Relaxed crystal structures

NaGaCr4S8 (F-43m), relaxed in r2SCAN:
{"group": "F-43m", "cell": {"a": 10.189}, "sites": [["Na", "4a", 0, 0, 0], ["Ga", "4c", 0.25, 0.25, 0.25], ["Cr", "16e", 0.6289, 0.6289, 0.6289], ["S", "16e", 0.3827, 0.3827, 0.3827], ["S", "16e", 0.8583, 0.8583, 0.8583]]}

Mn2CrS3 (C2/c), relaxed in r2SCAN:
{"group": "C2/c", "cell": {"a": 10.908, "b": 6.158, "c": 5.996, "beta": 93.86}, "sites": [["Cr", "4a", 0, 0, 0], ["Mn", "8f", 0.3301, -0.0058, 0.0049], ["S", "4e", 0, 0.3228, 0.25], ["S", "8f", 0.1651, 0.8338, 0.2422]]}

LiMnCrS3 (R3c), relaxed in r2SCAN:
{"group": "R3c", "cell": {"a": 6.108, "c": 17.549}, "sites": [["Li", "6a", 0, 0, 0.003], ["Mn", "6a", 0, 0, 0.1635], ["Cr", "6a", 0, 0, 0.3371], ["S", "18b", 0.3292, 0.0122, 0.252]]}

LuAu2CrS4 (C2/c), relaxed in r2SCAN:
{"group": "C2/c", "cell": {"a": 7.523, "b": 12.987, "c": 14.471, "beta": 89.54}, "sites": [["Cr", "4a", 0, 0, 0], ["Cr", "4d", 0.25, 0.25, 0.5], ["Lu", "4b", 0, 0.5, 0], ["Lu", "4c", 0.25, 0.25, 0], ["Au", "8f", 0.2089, 0.0855, 0.2536], ["Au", "4e", 0, 0.3134, 0.25], ["Au", "4e", 0, 0.8465, 0.25], ["S", "8f", 0.2303, 0.0769, 0.095], ["S", "8f", 0.4792, 0.827, 0.0931], ["S", "8f", 0.5148, 0.3398, 0.0911], ["S", "8f", 0.7676, 0.0889, 0.0886]]}

Au2ScCrS4 (C2/c), relaxed in r2SCAN:
{"group": "C2/c", "cell": {"a": 7.321, "b": 12.672, "c": 14.448, "beta": 89.59}, "sites": [["Cr", "4a", 0, 0, 0], ["Cr", "4d", 0.25, 0.25, 0.5], ["Sc", "4b", 0, 0.5, 0], ["Sc", "4c", 0.25, 0.25, 0], ["Au", "8f", 0.2174, 0.085, 0.2525], ["Au", "4e", 0, 0.3191, 0.25], ["Au", "4e", 0, 0.844, 0.25], ["S", "8f", 0.2368, 0.0794, 0.0936], ["S", "8f", 0.4866, 0.8293, 0.0922], ["S", "8f", 0.51, 0.3378, 0.0908], ["S", "8f", 0.7617, 0.0872, 0.0891]]}

Mn2CrS3 (C2/c), relaxed in HSE06:
{"group": "C2/c", "cell": {"a": 11.113, "b": 6.2, "c": 6.093, "beta": 95.17}, "sites": [["Cr", "4a", 0, 0, 0], ["Mn", "8f", 0.3293, -0.0031, 0.0075], ["S", "4e", 0, 0.3203, 0.25], ["S", "8f", 0.1664, 0.832, 0.2381]]}

CrThS3 (Pnma), relaxed in r2SCAN:
{"group": "Pnma", "cell": {"a": 7.479, "b": 8.921, "c": 6.238}, "sites": [["Th", "4c", 0.3835, 0.25, 0.0481], ["Cr", "4a", 0, 0, 0], ["S", "4c", 0.54, 0.25, 0.6352], ["S", "8d", 0.1673, 0.0567, 0.3243]]}

MnCrTh2S6 (P21/c), relaxed in r2SCAN:
{"group": "P2_1/c", "cell": {"a": 9.09, "b": 6.284, "c": 7.328, "beta": 90.52}, "sites": [["Cr", "2a", 0, 0, 0], ["Mn", "2b", 0.5, 0, 0], ["Th", "4e", 0.2477, 0.0468, 0.3861], ["S", "4e", 0.2452, 0.6355, 0.5383], ["S", "4e", 0.0584, 0.3224, 0.1675], ["S", "4e", 0.4398, 0.3333, 0.1787]]}
